Relaxed surfaces of MgIn2S4 (P4122)

Miller indices refer to the conventional cell with roughly a = 7.6 Å, c = 10.7 Å. A slab's termination, or an adsorbate's site, needn't be the most stable one. Unless it was free, the lattice is the bulk crystal's, which may come from another functional.

A (211) slab (32 In, 16 Mg and 64 S atoms), relaxed in r2SCAN+rVV10 with the first 42 atoms held:
112
Lattice="13.1322 0 0 -4.371 14.5216 0 0 0 27.155" pbc="T T F"
S 3.33 5.98 11.329
S 1.201 13.216 11.261
In 2.181 1.65 11.575
In 0.006 8.914 11.552
Mg 6.564 0.959 11.915
In -1.049 4.677 11.934
Mg 3.321 11.926 11.941
In 5.425 4.567 12.001
In 4.378 8.294 12.035
Mg -3.317 11.84 11.994
In 10.946 0.343 12.376
In 8.75 7.581 12.368
S 7.59 3.238 12.623
S 5.399 10.585 12.653
S 6.414 6.863 12.841
S -1.196 10.647 12.834
S 4.238 14.169 12.762
S 1.046 3.436 12.887
S 0.035 6.828 12.87
S -2.223 14.034 12.851
In 0.002 12.832 13.517
Mg 2.188 5.645 13.638
S 5.537 0.555 14.266
S 4.341 4.424 14.342
S 2.227 11.692 14.285
S 11.094 4.382 14.361
S 3.357 7.803 14.357
S 8.899 11.552 14.365
S 9.952 7.936 14.495
S 12.081 0.7 14.563
In 8.758 3.634 14.786
In 6.562 10.892 14.809
Mg -2.188 10.201 15.148
Mg -1.059 6.646 15.175
Mg 5.435 6.56 15.228
In -3.326 13.809 15.235
In 3.331 13.919 15.168
In -0.002 3.014 15.269
In 4.369 2.301 15.602
In 2.194 9.585 15.61
S 1.019 5.305 15.887
S -1.162 12.479 15.857
S 2.323 7.421 7.441
S 1.092 11.43 7.412
S 4.51 0.47 7.66
S 3.502 3.912 7.696
S 11.224 0.44 7.781
S 9.115 7.676 7.811
Mg 2.589 1.771 7.897
S 10.031 4.049 8.008
S 7.869 11.223 8.003
In 1.483 9.366 8.518
Mg 5.348 2.568 8.742
Mg 10.954 6.215 8.82
Mg 11.865 2.671 8.862
In 9.812 9.894 8.917
In 8.555 13.42 8.927
In 4.849 14.258 8.942
In 2.315 5.606 9.034
In 7.094 7.179 9.027
In 0.098 12.937 9.014
S -1.02 8.592 9.304
S 0.873 1.278 9.462
S 7.559 1.445 9.548
S -0.073 4.885 9.522
S 6.542 4.821 9.574
S 5.344 8.675 9.603
S 4.338 12.056 9.571
S -2.299 12.233 9.573
In 8.774 3.642 10.106
Mg 6.469 10.868 10.174
S 2.279 9.64 10.997
S 4.51 2.304 11.12
S 9.908 5.853 11.089
S 10.912 2.452 11.155
S 8.666 9.707 11.17
S 7.659 13.001 11.236
S 7.62 5.403 16.036
S 6.586 8.759 16.011
S 8.82 1.547 16.087
S 5.444 12.671 16.077
S 2.055 1.587 16.177
S -0.076 8.91 16.204
In 8.876 7.594 16.949
Mg 10.89 0.32 17.012
S 12.058 2.494 17.647
S 11.049 6.407 17.601
S 10.002 9.828 17.588
S 2.259 13.641 17.647
S 8.692 13.645 17.639
S 5.727 2.697 17.712
S 4.489 6.21 17.71
S 3.22 9.898 17.909
In 2.075 5.625 18.118
In -0.087 12.813 18.088
In 10.378 4.219 18.231
In 8.236 11.286 18.173
Mg 6.778 5.069 18.327
In 5.513 8.519 18.285
Mg 7.922 1.329 18.387
In 4.393 12.27 18.363
Mg 0.996 1.293 18.483
In 0.621 9.103 18.641
In 3.864 2.16 19.088
S 7.523 7.279 19.13
S 5.31 14.388 19.223
S 6.214 10.751 19.425
S 1.95 3.494 19.536
S 8.452 3.541 19.457
S -1.362 14.501 19.52
S 1.086 7.064 19.783
S -0.108 11.082 19.761

A (210) slab (32 In, 16 Mg and 64 S atoms), relaxed in r2SCAN+rVV10:
112
Lattice="10.7204 0 0 0 16.9598 0 0 0 28.0363" pbc="T T F"
S 5.405 11.027 6.857
S 5.273 2.825 6.983
S 7.862 13.87 7.618
S 2.786 5.376 7.804
Mg 3.114 3.072 7.952
S 7.856 5.314 8.114
S 3.047 13.592 8.136
Mg 5.385 5.133 8.173
In 5.578 13.16 8.188
In 4.421 9.72 8.507
In 6.146 1.286 8.589
S 10.656 7.898 8.719
S 0.134 16.274 8.692
S 5.148 16.102 8.946
S 5.439 7.566 9.037
In 8.143 7.523 9.137
In 2.56 15.826 9.123
S 8.044 10.09 9.455
In 9.259 14.456 9.499
S 2.539 1.581 9.702
In 1.356 6.044 9.682
S 8.207 1.798 9.78
Mg 0.042 1.483 9.926
S 2.506 10.218 9.918
In 10.516 10.095 9.981
Mg 8.094 4.285 10.386
S 10.676 4.105 10.513
S 0.044 12.596 10.488
Mg 2.68 12.703 10.492
S 5.411 4.246 10.561
S 5.323 12.697 10.673
Mg 5.38 15.22 11.397
S 7.96 6.637 11.517
In 5.305 6.698 11.515
In 6.824 10.905 11.474
S 2.793 15.103 11.523
S 7.939 15.318 11.496
In 3.94 2.535 11.578
S 2.711 6.826 11.662
In 7.983 0.823 12.21
S 10.625 0.976 12.337
S 5.376 0.689 12.38
S 5.336 9.155 12.441
In 2.735 9.35 12.383
S 0.068 9.454 12.41
S 8.092 3.343 12.923
S 2.555 11.842 12.96
In 10.677 3.524 13.065
Mg 0.019 11.991 13.057
S 8.2 11.924 13.236
In 1.359 16.12 13.238
In 9.359 7.622 13.31
S 2.543 3.487 13.35
Mg 8.026 14.389 13.886
S 5.475 14.508 13.898
S 5.219 6.013 14.009
S 10.579 14.339 14.027
S 0.115 5.844 14.139
Mg 2.666 5.962 14.15
In 3.999 12.729 14.727
S 7.903 16.864 14.686
In 6.719 4.232 14.799
S 2.84 8.428 14.8
Mg 5.379 8.361 14.979
In 5.316 16.828 14.972
S 2.732 0.049 15.113
S 7.915 8.51 15.077
S 5.429 10.898 15.627
S 10.696 11.197 15.595
S 5.265 2.416 15.699
S 0.016 2.703 15.656
In 8.095 11.002 15.653
In 2.623 2.569 15.826
S 8.071 13.526 16.374
In 9.3 0.857 16.459
S 2.579 5.034 16.54
S 8.153 5.249 16.514
S 2.6 13.714 16.52
In 10.665 13.654 16.521
Mg 0.02 5.131 16.639
In 1.463 9.447 16.562
S 10.684 7.655 17.364
Mg 8.04 7.648 17.544
S 5.404 7.756 17.548
S 0.051 16.106 17.475
S 5.315 16.247 17.524
Mg 2.734 16.067 17.65
Mg 5.402 1.909 18.11
S 7.866 10.134 18.119
In 5.156 10.257 18.055
S 2.847 1.594 18.256
S 7.899 1.811 18.334
In 6.717 14.308 18.354
In 3.899 5.896 18.537
S 2.684 10.261 18.581
In 7.92 4.526 18.913
In 2.783 12.829 18.9
S 0.079 12.786 18.999
S 10.508 4.25 19.09
S 5.494 4.077 19.344
S 5.296 12.454 19.317
In 0.786 2.106 19.448
In 9.782 10.632 19.529
In 0.218 7.192 19.849
S 8.407 6.76 19.9
S 2.495 15.038 19.922
Mg 0.025 15.219 19.864
Mg 8.474 0.32 20.085
S 8.147 14.975 20.233
S 2.502 6.482 20.419
S 10.633 0.567 21.053
S 0.045 9.325 21.18

A (211) slab (32 In, 16 Mg and 64 S atoms), relaxed in r2SCAN+rVV10 with the first 46 atoms held:
112
Lattice="13.1322 0 0 -4.371 14.5216 0 0 0 26.6453" pbc="T T F"
S 10.979 2.451 11.172
S 9.918 5.835 11.153
S 2.343 9.662 11.248
S 8.722 9.704 11.229
S 7.738 13.083 11.244
S 4.518 2.31 11.251
S 3.33 5.98 11.45
S 1.201 13.216 11.381
In 2.181 1.65 11.696
In 0.006 8.914 11.673
Mg 6.564 0.959 12.035
In 5.425 4.567 12.122
In -1.049 4.677 12.055
Mg -3.317 11.84 12.115
Mg 3.321 11.926 12.062
In 4.378 8.294 12.156
In 10.946 0.343 12.497
In 8.75 7.581 12.489
S 7.59 3.238 12.744
S 5.399 10.585 12.774
S 4.238 14.169 12.882
S 1.046 3.436 13.007
S 0.035 6.828 12.991
S 6.414 6.863 12.962
S -1.196 10.647 12.954
S -2.223 14.034 12.972
In 0.002 12.832 13.638
Mg 2.188 5.645 13.759
S 5.537 0.555 14.387
S 2.227 11.692 14.406
S 4.341 4.424 14.463
S 11.094 4.382 14.482
S 3.357 7.803 14.478
S 8.899 11.552 14.485
S 9.952 7.936 14.615
S 12.081 0.7 14.684
In 8.758 3.634 14.906
In 6.562 10.892 14.93
Mg -1.059 6.646 15.296
Mg 5.435 6.56 15.349
Mg -2.188 10.201 15.269
In 3.331 13.919 15.289
In -0.002 3.014 15.39
In -3.326 13.809 15.356
In 4.369 2.301 15.723
In 2.194 9.585 15.731
In -0.066 8.889 6.86
S 2.344 7.71 7.701
S 1.236 11.252 7.657
S 11.234 0.419 7.812
S 4.546 0.473 7.757
S 3.515 3.982 7.798
S 9.057 7.663 7.815
Mg 2.632 1.815 7.988
S 10.005 4.032 8.101
S 7.897 11.227 8.097
In 2.891 9.844 8.831
Mg 5.353 2.592 8.881
Mg 11.893 2.695 8.895
Mg 10.901 6.216 8.901
In 8.642 13.44 8.949
In 7.07 7.121 9.031
In 9.826 9.859 8.983
In 4.855 14.286 8.962
In 0.139 12.942 9.138
In 2.312 5.666 9.16
S -1.124 8.548 9.444
S 0.901 1.301 9.507
S -0.061 4.933 9.552
S 4.408 12.007 9.644
S -2.24 12.22 9.592
S 7.574 1.416 9.654
S 6.549 4.81 9.682
S 5.383 8.737 9.692
In 8.81 3.624 10.264
Mg 6.598 10.899 10.396
S -1.171 12.493 15.925
S 1.015 5.299 15.999
S 2.023 1.597 16.095
S 6.605 8.744 16.08
S 5.536 12.725 16.147
S 8.817 1.552 16.198
S 7.56 5.36 16.16
S -0.089 8.941 16.275
In 8.861 7.583 17.112
Mg 10.971 0.345 17.223
S 11.001 6.351 17.694
S 10.019 9.811 17.671
S 2.411 13.524 17.656
S 12.104 2.514 17.77
S 4.478 6.228 17.768
S 8.865 13.729 17.818
S 3.26 9.933 17.995
S 5.186 2.103 18.098
In 0.023 12.991 18.07
In 10.317 4.144 18.309
In 8.342 11.385 18.266
In 2.008 5.573 18.356
In 5.501 8.508 18.357
In 4.536 12.249 18.449
Mg 7.794 1.25 18.474
Mg 1.445 1.856 18.498
Mg 6.692 5.17 18.508
In 0.541 9.26 18.742
S 3.865 0.764 18.993
S 7.527 7.328 19.274
S 5.3 14.417 19.33
S 8.288 3.499 19.427
S 6.312 10.744 19.479
S 2.157 3.668 19.763
S -0.212 11.304 19.761
S 1.057 7.255 19.859

A (001) slab (16 In, 8 Mg and 32 S atoms), relaxed in r2SCAN+rVV10 with the first 26 atoms held:
56
Lattice="7.5847 0 0 0 15.1693 0 0 0 25.0604" pbc="T T F"
S 0.093 5.714 11.082
S 3.628 5.708 11.12
S 0.093 13.298 11.082
S 3.628 13.293 11.12
Mg 1.834 0 11.19
In 1.817 3.792 11.19
Mg 1.834 7.585 11.19
In 1.817 11.377 11.19
S 0.093 1.871 11.299
S 3.628 1.877 11.261
S 0.093 9.456 11.299
S 3.628 9.461 11.261
In 5.679 5.679 12.53
In 5.679 13.264 12.53
S 1.871 0.093 13.762
S 1.877 3.628 13.8
S 1.871 7.678 13.762
S 1.877 11.213 13.8
Mg 0 1.834 13.87
In 3.792 1.817 13.87
S 5.708 3.628 13.941
Mg 0 9.418 13.87
In 3.792 9.402 13.87
S 5.708 11.213 13.941
S 5.714 0.093 13.979
S 5.714 7.678 13.979
S 5.886 0.107 8.192
S 5.772 4.03 8.158
S 6.256 8.063 8.159
S 5.574 11.765 8.191
S 2.102 7.165 8.389
In 0.811 9.225 8.351
S 1.73 11.404 8.509
S 1.926 14.88 8.51
S 1.741 3.711 8.597
Mg 0.066 5.636 8.642
Mg 7.564 13.367 8.618
In 3.688 5.14 8.671
In 4.02 13.704 8.656
In 5.712 1.991 9.75
In 5.548 9.862 9.777
In 2.113 5.728 15.326
In 2.222 13.102 15.3
In 6.026 4.336 16.291
S 3.694 9.308 16.432
Mg 5.693 15.048 16.403
S 3.809 1.721 16.543
Mg 5.731 7.76 16.466
In 5.423 11.045 16.48
In 1.608 0.848 16.646
S 7.383 9.656 16.603
S 7.061 2.017 16.666
S 0.144 5.971 16.84
S 4.08 5.703 16.896
S 4.181 13.162 16.894
S 0.499 13.859 16.95

A (100) slab (16 In, 8 Mg and 32 S atoms), relaxed in r2SCAN+rVV10 with the first 28 atoms held:
56
Lattice="7.5847 0 0 0 10.7204 0 0 0 27.7865" pbc="T T F"
S 7.492 5.469 10.946
Mg 0 8.04 10.909
In 3.792 8.04 10.892
S 0.093 10.612 10.946
In 5.679 1.34 10.981
In 1.905 4.02 10.981
S 3.957 5.431 10.952
S 3.628 10.65 10.952
S 5.708 7.97 12.703
S 1.877 8.111 12.703
In 1.817 0 12.868
In 5.768 5.36 12.868
S 1.877 2.609 13.032
S 5.708 2.751 13.032
S 0.093 0.108 14.789
S 3.628 0.071 14.783
Mg 0 2.68 14.826
In 3.792 2.68 14.843
S 3.957 5.29 14.783
S 7.492 5.252 14.789
In 1.905 6.7 14.755
In 5.679 9.38 14.755
S 1.871 2.572 16.567
S 5.714 2.789 16.567
Mg 1.834 0 16.66
Mg 5.751 5.36 16.66
S 5.714 7.932 16.753
S 1.871 8.149 16.753
S 0.174 0.288 6.943
S 7.411 5.072 6.943
S 3.633 0.288 6.962
S 3.952 5.072 6.962
Mg 0 2.68 7.482
In 3.792 2.68 7.577
In 1.851 6.009 7.805
In 5.734 10.072 7.805
Mg 5.776 5.406 8.938
Mg 1.808 10.674 8.938
S 1.833 2.513 9.053
S 5.752 2.847 9.053
S 5.698 7.981 9.068
S 1.887 8.1 9.068
S 0.05 5.41 18.424
S 3.786 5.377 18.385
S 3.799 10.704 18.385
S 7.535 10.67 18.424
Mg 0 8.04 18.673
In 3.792 8.04 18.693
In 5.692 1.582 18.751
In 1.893 3.778 18.751
In 1.878 0.17 20.025
In 5.707 5.19 20.025
S 5.688 7.632 20.378
S 1.897 8.449 20.378
S 1.906 2.475 20.81
S 5.678 2.885 20.81

A (001) slab (16 In, 8 Mg and 32 S atoms), relaxed in r2SCAN+rVV10:
56
Lattice="7.5847 0 0 0 15.1693 0 0 0 25.2774" pbc="T T F"
S 5.716 11.658 6.963
S 5.777 15.018 6.986
S 1.973 15.052 7.334
S 1.922 11.494 7.366
Mg 0.149 13.345 7.424
In 3.74 13.329 7.428
In 5.746 1.218 8.901
In 5.637 10.274 8.88
S 3.527 5.652 9.65
S 7.513 5.688 9.668
Mg 1.967 0.001 9.824
In 1.842 11.345 9.845
S 3.697 1.918 10.035
Mg 1.737 7.4 10.027
S 0.064 9.425 9.99
S 3.626 9.377 9.975
S 3.743 13.249 10.019
S 0.122 13.333 9.956
S 0.226 1.882 10.061
In 1.715 4.003 10.165
In 5.518 5.64 11.218
In 5.757 13.286 11.389
S 1.784 7.695 12.479
S 1.87 11.207 12.537
S 1.958 0.051 12.553
In 3.849 1.79 12.644
S 1.88 3.575 12.635
In 3.735 9.375 12.634
Mg 7.522 9.387 12.601
S 5.704 11.159 12.642
Mg 0.063 1.803 12.676
S 5.714 3.622 12.741
S 5.626 7.635 12.725
S 5.801 0.111 12.798
In 1.827 5.701 13.888
In 2.066 13.225 14.059
In 5.869 11.587 15.112
S 3.888 9.502 15.243
S 7.359 9.467 15.217
S 3.958 1.792 15.302
S 7.521 1.84 15.287
S 3.841 5.664 15.258
S 7.463 5.748 15.321
Mg 5.848 14.984 15.25
In 5.743 3.761 15.432
Mg 5.618 7.585 15.454
S 4.057 13.237 15.628
S 0.072 13.273 15.609
In 1.948 2.69 16.398
In 1.839 8.802 16.376
In 3.845 5.744 17.85
S 5.662 3.909 17.912
Mg 7.436 5.76 17.853
S 5.612 7.467 17.943
S 1.869 4.073 18.314
S 1.807 7.434 18.292
